Relaxed point defects in LaYO4 (Cm)

Each is one defect in a periodic cell, named by the atoms that it adds and removes. Nearby atoms may have rearranged, and its site needn't be the most stable one. Unless it was free, the lattice is the bulk crystal's, which may come from another functional.

Li in place of one Y atom (La9LiO36Y8, charge -2), loosely relaxed in r2SCAN:
54
Lattice="5.7692 3.9813 6.3897 4.2204 -5.9719 -6.4053 4.2204 5.9719 -6.4053" pbc="T T T"
O 8.271 -0.001 -10.328
Y 7.352 1.989 -9.834
O 6.386 -0.008 -8.653
O 9.721 1.988 -8.7
O 8.55 2.018 -7.755
O 5.228 -3.962 -7.741
O 5.192 -0.019 -7.739
O 5.213 3.979 -7.744
La 10.881 1.966 -6.48
La 7.543 0.006 -6.421
La 7.542 3.994 -6.325
La 4.25 5.976 -6.323
O 6.445 1.951 -5.755
O 9.861 3.98 -5.761
O 6.481 5.974 -5.811
O 6.447 -1.951 -5.743
O 9.809 -0.003 -5.742
O 10.884 1.968 -3.952
O 7.664 3.734 -3.985
O 4.206 -1.97 -3.913
O 7.568 -0.004 -3.934
O 4.198 1.971 -3.924
O 10.89 5.972 -3.938
Y 6.451 1.979 -3.466
Y 9.776 3.964 -3.47
Y 6.459 -1.981 -3.448
Y 3.109 0.002 -3.424
Y 9.804 -0.002 -3.449
Y 3.126 3.979 -3.443
Li 5.946 5.959 -3.305
O 5.537 0.004 -2.251
O 5.497 3.979 -2.301
O 8.898 5.969 -2.256
O 2.191 -1.984 -2.24
O 8.919 -1.937 -2.194
O 8.905 1.941 -2.233
O 2.204 1.992 -2.238
O 7.676 -1.975 -1.359
O 7.675 1.98 -1.378
O 4.328 3.951 -1.353
O 4.339 0.001 -1.349
O 7.729 5.963 -1.327
La 6.653 4.003 -0.078
La 6.668 0.002 0.004
La 9.974 2.003 0.003
La 9.954 5.954 -0.031
La 3.324 1.972 0.089
O 8.931 0.027 0.68
O 5.642 1.995 0.653
O 8.891 3.968 0.682
O 8.917 7.947 0.661
O 3.455 2.244 2.431
O 6.662 4.001 2.468
Y 5.56 2.008 2.955

Li in place of one Y atom (La9LiO36Y8, charge +2), loosely relaxed in r2SCAN:
54
Lattice="5.7692 3.9813 6.3897 4.2204 -5.9719 -6.4053 4.2204 5.9719 -6.4053" pbc="T T T"
Y 7.133 2.143 -9.836
O 9.111 0.683 -9.639
O 6.529 0.01 -8.789
O 9.594 1.677 -8.798
O 5.323 -0.007 -7.894
O 5.201 -3.972 -7.808
O 8.576 2.023 -7.815
O 5.183 3.937 -7.793
La 7.534 -0.013 -6.451
La 4.235 2.009 -6.372
La 10.941 1.983 -6.338
La 7.533 4.013 -6.331
O 6.432 -1.966 -5.783
O 9.801 0.011 -5.78
O 6.477 1.97 -5.755
O 6.414 5.942 -5.78
O 9.842 3.945 -5.732
O 7.534 -0.011 -3.984
O 4.207 -2.024 -3.915
O 4.213 1.935 -3.928
O 10.864 1.922 -3.935
O 7.595 3.891 -3.938
O 10.774 6.004 -3.943
Li 6.815 5.913 -3.761
Y 6.482 -1.96 -3.533
Y 3.122 -0.03 -3.459
Y 9.749 -0.034 -3.503
Y 6.486 1.961 -3.48
Y 9.753 3.949 -3.471
Y 3.032 3.774 -3.347
O 8.827 -1.98 -2.289
O 5.519 -0.012 -2.282
O 2.189 1.913 -2.253
O 8.832 1.957 -2.274
O 5.323 4.06 -2.334
O 2.161 -1.964 -2.244
O 8.772 5.986 -2.234
O 7.63 -2.061 -1.405
O 4.35 -0.034 -1.374
O 7.646 1.965 -1.381
O 4.299 3.911 -1.346
O 7.692 6.048 -1.322
La 6.663 3.992 -0.063
La 6.637 -0.019 -0.026
La 9.957 1.952 -0.019
La 3.299 1.948 0.073
O 5.61 1.999 0.608
O 8.951 3.975 0.623
O 8.92 -0.112 0.754
O 9.016 8.085 0.842
O 3.369 2.102 2.415
O 6.654 3.987 2.419
Y 5.51 2.036 2.884
La 5.801 3.985 6.258

Li in place of one Y atom (La9LiO36Y8, charge +4), loosely relaxed in r2SCAN:
54
Lattice="5.7692 3.9813 6.3897 4.2204 -5.9719 -6.4053 4.2204 5.9719 -6.4053" pbc="T T T"
O 8.247 -0.013 -10.416
Y 7.386 1.997 -9.88
O 9.744 1.922 -8.709
O 6.396 0.01 -8.625
O 5.245 -4.025 -7.752
O 8.619 2.051 -7.81
O 5.227 0.03 -7.747
O 5.314 4.091 -7.64
La 7.579 -0.009 -6.379
La 4.293 2.013 -6.386
La 10.886 1.987 -6.428
La 14.128 4.004 -6.376
La 4.303 -1.967 -6.335
La 7.63 3.964 -6.34
O 6.525 1.99 -5.771
O 9.903 4.012 -5.766
O 9.822 -0.009 -5.745
O 6.599 -2.065 -5.587
O 6.635 6.09 -5.374
O 7.095 6.913 -4.357
O 4.223 2.027 -3.973
O 7.762 3.717 -3.958
O 4.238 -1.936 -3.917
O 7.526 0.052 -3.91
O 10.87 1.967 -3.949
O 10.928 5.999 -3.918
Y 3.164 0.049 -3.463
Y 9.788 -0.018 -3.487
Y 6.432 2.004 -3.489
Y 3.091 3.988 -3.515
Y 9.885 3.964 -3.5
Y 6.402 -1.798 -3.347
Li 5.809 5.919 -3.187
O 8.697 -2.188 -2.456
O 8.648 6.153 -2.498
O 2.17 2.006 -2.268
O 5.571 3.997 -2.265
O 2.2 -1.957 -2.233
O 5.487 0.074 -2.228
O 8.85 1.95 -2.21
O 7.701 6.077 -1.54
O 7.686 -2.001 -1.376
O 7.687 1.993 -1.403
O 4.38 4.01 -1.45
O 4.316 0 -1.319
La 3.42 2.07 -0.157
La 6.668 0.05 0.021
La 6.704 4.018 -0.008
O 8.932 0.062 0.634
O 8.961 4.015 0.626
O 8.917 7.947 0.605
O 5.565 2.061 0.741
O 6.733 4.019 2.449
Y 5.865 2.043 2.994

Li in place of one Y atom (La9LiO36Y8, charge -1, atomic moments summing to 0.9 μB), loosely relaxed in r2SCAN:
54
Lattice="5.7692 3.9813 6.3897 4.2204 -5.9719 -6.4053 4.2204 5.9719 -6.4053" pbc="T T T"
La 8.427 0.005 -12.725
O 8.268 -0.025 -10.345
Y 7.43 1.956 -9.739
O 10.704 1.783 -9.42
O 6.345 -0.023 -8.661
O 5.196 -3.965 -7.745
O 5.167 0.028 -7.737
O 5.222 3.975 -7.702
O 8.499 2.005 -7.642
La 10.768 1.993 -6.585
La 7.567 0.087 -6.482
La 4.228 -1.97 -6.353
La 7.543 3.933 -6.373
O 9.832 -0.008 -5.759
O 9.866 4.015 -5.756
O 6.46 5.98 -5.794
O 6.512 -1.999 -5.675
O 6.368 1.97 -5.679
O 10.831 1.984 -3.977
O 7.631 3.82 -3.976
O 7.577 0.074 -3.946
O 4.148 1.99 -3.918
O 10.925 5.993 -3.899
O 4.267 -1.953 -3.845
Li 6.158 5.664 -3.663
Y 9.792 0.034 -3.468
Y 3.074 4.004 -3.476
Y 9.769 3.957 -3.484
Y 6.47 -1.792 -3.437
Y 3.104 0.022 -3.436
Y 6.441 2.041 -3.441
O 8.843 -1.967 -2.27
O 2.156 -1.949 -2.258
O 2.157 1.998 -2.262
O 5.48 3.938 -2.283
O 8.827 6.022 -2.294
O 5.554 0.071 -2.239
O 8.896 1.976 -2.208
O 7.684 5.964 -1.475
O 7.643 -1.931 -1.367
O 4.341 0.012 -1.37
O 4.291 3.93 -1.368
O 7.677 1.994 -1.338
La 6.595 3.976 -0.065
La 3.27 1.942 -0.026
La 9.944 5.982 0.036
La 6.684 0.035 0.052
O 8.847 7.945 0.617
O 8.945 0.057 0.713
O 5.536 2.006 0.741
O 8.868 3.98 0.677
O 6.66 4.003 2.474
O 3.412 1.996 2.568
Y 5.74 2.009 3.008

Li in place of one Y atom (La9LiO36Y8, charge +1, atomic moments summing to 0.9 μB), loosely relaxed in r2SCAN:
54
Lattice="5.7692 3.9813 6.3897 4.2204 -5.9719 -6.4053 4.2204 5.9719 -6.4053" pbc="T T T"
Y 7.149 2.139 -9.834
O 9.152 0.698 -9.623
O 6.556 -0.003 -8.808
O 9.607 1.707 -8.773
O 5.339 -0.03 -7.92
O 5.198 -3.972 -7.806
O 8.558 2.036 -7.802
O 5.19 3.964 -7.792
La 7.521 -0.002 -6.452
La 10.934 1.968 -6.356
La 7.526 4.007 -6.334
O 6.436 -1.968 -5.785
O 9.787 0.006 -5.779
O 6.46 1.962 -5.768
O 6.414 5.943 -5.771
O 9.831 3.941 -5.734
O 7.531 -0.012 -3.984
O 7.574 3.87 -3.953
O 10.797 5.997 -3.957
O 4.199 -2.027 -3.924
O 4.199 1.943 -3.921
O 10.855 1.912 -3.945
Li 6.857 5.901 -3.707
Y 6.469 -1.956 -3.53
Y 3.132 -0.031 -3.457
Y 9.744 -0.034 -3.504
Y 6.472 1.958 -3.493
Y 9.72 3.969 -3.468
Y 3.012 3.768 -3.352
O 2.172 -1.96 -2.257
O 8.836 -1.975 -2.284
O 5.521 -0.021 -2.286
O 2.191 1.909 -2.25
O 8.84 1.957 -2.269
O 5.287 4.075 -2.347
O 8.852 5.969 -2.229
O 7.629 -2.057 -1.403
O 4.337 -0.031 -1.371
O 7.635 1.978 -1.381
O 4.286 3.911 -1.344
O 7.722 6.034 -1.281
La 6.675 4.008 -0.067
La 6.615 -0.022 -0.032
La 9.967 1.955 -0.029
La 9.97 5.982 -0.022
La 3.3 1.933 0.084
O 5.609 1.999 0.612
O 8.952 3.954 0.627
O 8.918 -0.101 0.748
O 9.006 8.094 0.844
O 3.375 2.133 2.417
O 6.656 3.994 2.418
Y 5.504 2.013 2.9
La 5.803 3.99 6.262

Li in place of one Y atom (La20LiO80Y19), relaxed in r2SCAN:
120
Lattice="-4.2204 9.9532 6.4053 4.2204 9.9532 -6.4053 -13.3194 0 0.0208" pbc="T T T"
La -2.429 9.96 -6.366
La -9.107 9.95 -6.319
O -6.858 9.946 -5.769
O -0.161 9.943 -5.703
O -5.722 7.808 -3.935
O 0.877 7.929 -3.915
O -9.259 9.92 -3.922
O -2.392 9.959 -3.891
O 0.879 11.943 -3.888
O -5.663 11.719 -3.704
Li -7.221 9.461 -3.648
Y -6.864 5.938 -3.46
Y -3.565 7.928 -3.455
Y -0.206 5.959 -3.423
Y -10.186 7.944 -3.43
Y -0.153 9.92 -3.424
Y -3.278 11.97 -3.4
Y -0.148 13.963 -3.443
Y -6.866 14.162 -3.383
Y -10.158 11.896 -3.326
O -6.668 11.412 -2.865
O -7.837 7.882 -2.267
O -4.526 10.058 -2.298
O -4.505 13.912 -2.311
O -11.153 13.972 -2.275
O -1.155 15.933 -2.27
O -7.799 3.962 -2.233
O -1.124 3.97 -2.235
O -11.14 5.932 -2.231
O -4.435 5.937 -2.22
O -1.136 7.956 -2.225
O -11.185 9.922 -2.236
O -1.155 11.957 -2.248
O -7.768 16.001 -2.241
O -5.725 10.07 -1.674
O -2.354 8.016 -1.357
O -5.683 13.922 -1.376
O -8.967 15.929 -1.353
O -2.347 15.895 -1.361
O -8.991 3.952 -1.325
O -2.315 3.979 -1.327
O -12.313 5.93 -1.299
O -5.646 5.947 -1.343
O -9.011 7.915 -1.331
O -12.345 9.967 -1.284
O -2.309 11.936 -1.282
O -12.324 13.916 -1.34
O -9.004 11.962 -1.245
La -6.708 7.945 -0.054
La -10.025 1.906 -0.029
La -3.314 1.992 0.045
La -6.66 3.977 0.007
La -9.996 5.969 0.006
La -3.328 5.989 0.003
La -13.294 7.96 0.041
La -9.965 10.033 -0.047
La -6.781 11.96 -0.049
La -9.981 13.852 -0.032
La -3.369 13.923 0.024
La -6.672 15.948 0.04
La -0.011 15.901 0.001
La -3.33 17.906 0.01
La -13.311 3.962 0.076
La -3.295 9.974 0.087
La -13.326 11.946 0.067
La -10.02 17.909 0.083
O -4.438 8.013 0.638
O -1.058 2.029 0.728
O -4.382 3.996 0.69
O -7.725 5.971 0.684
O -1.058 5.961 0.713
O -11.045 7.967 0.685
O -7.69 9.936 0.672
O -1.071 9.943 0.719
O -4.459 11.919 0.657
O -1.11 13.912 0.687
O -7.714 13.955 0.701
O -11.085 15.882 0.663
O -4.41 15.912 0.697
O -7.703 17.938 0.7
O -1.08 17.875 0.665
O -7.781 1.998 0.771
O -10.983 3.902 0.815
O -11.12 11.939 0.761
O -6.612 4 2.486
O -9.983 6.029 2.49
O -3.345 6.02 2.472
O -13.311 7.979 2.506
O -6.671 7.959 2.471
O -9.962 9.98 2.485
O -3.339 9.964 2.481
O -13.348 11.936 2.534
O -6.698 11.953 2.467
O -9.976 13.91 2.502
O -3.363 13.91 2.471
O -13.345 15.882 2.485
O -6.661 15.929 2.503
O -13.249 3.989 2.579
Y -14.429 6.013 3.003
Y -7.721 6.003 2.963
Y -11.062 8.034 2.96
Y -4.453 7.983 2.963
Y -14.414 9.943 3.011
Y -7.749 9.962 2.961
Y -11.083 11.949 2.99
Y -4.479 11.948 2.957
Y -14.429 13.924 2.979
Y -7.769 13.929 2.979
O -8.673 7.972 4.148
O -5.367 9.964 4.145
O -15.347 7.968 4.171
O -11.983 9.966 4.169
O -15.351 11.938 4.176
O -8.682 11.945 4.189
O -16.559 7.95 5.049
O -9.862 7.973 5.06
O -13.179 9.943 5.066
O -6.556 9.962 5.056
O -9.872 11.945 5.098
O -16.552 11.961 5.071
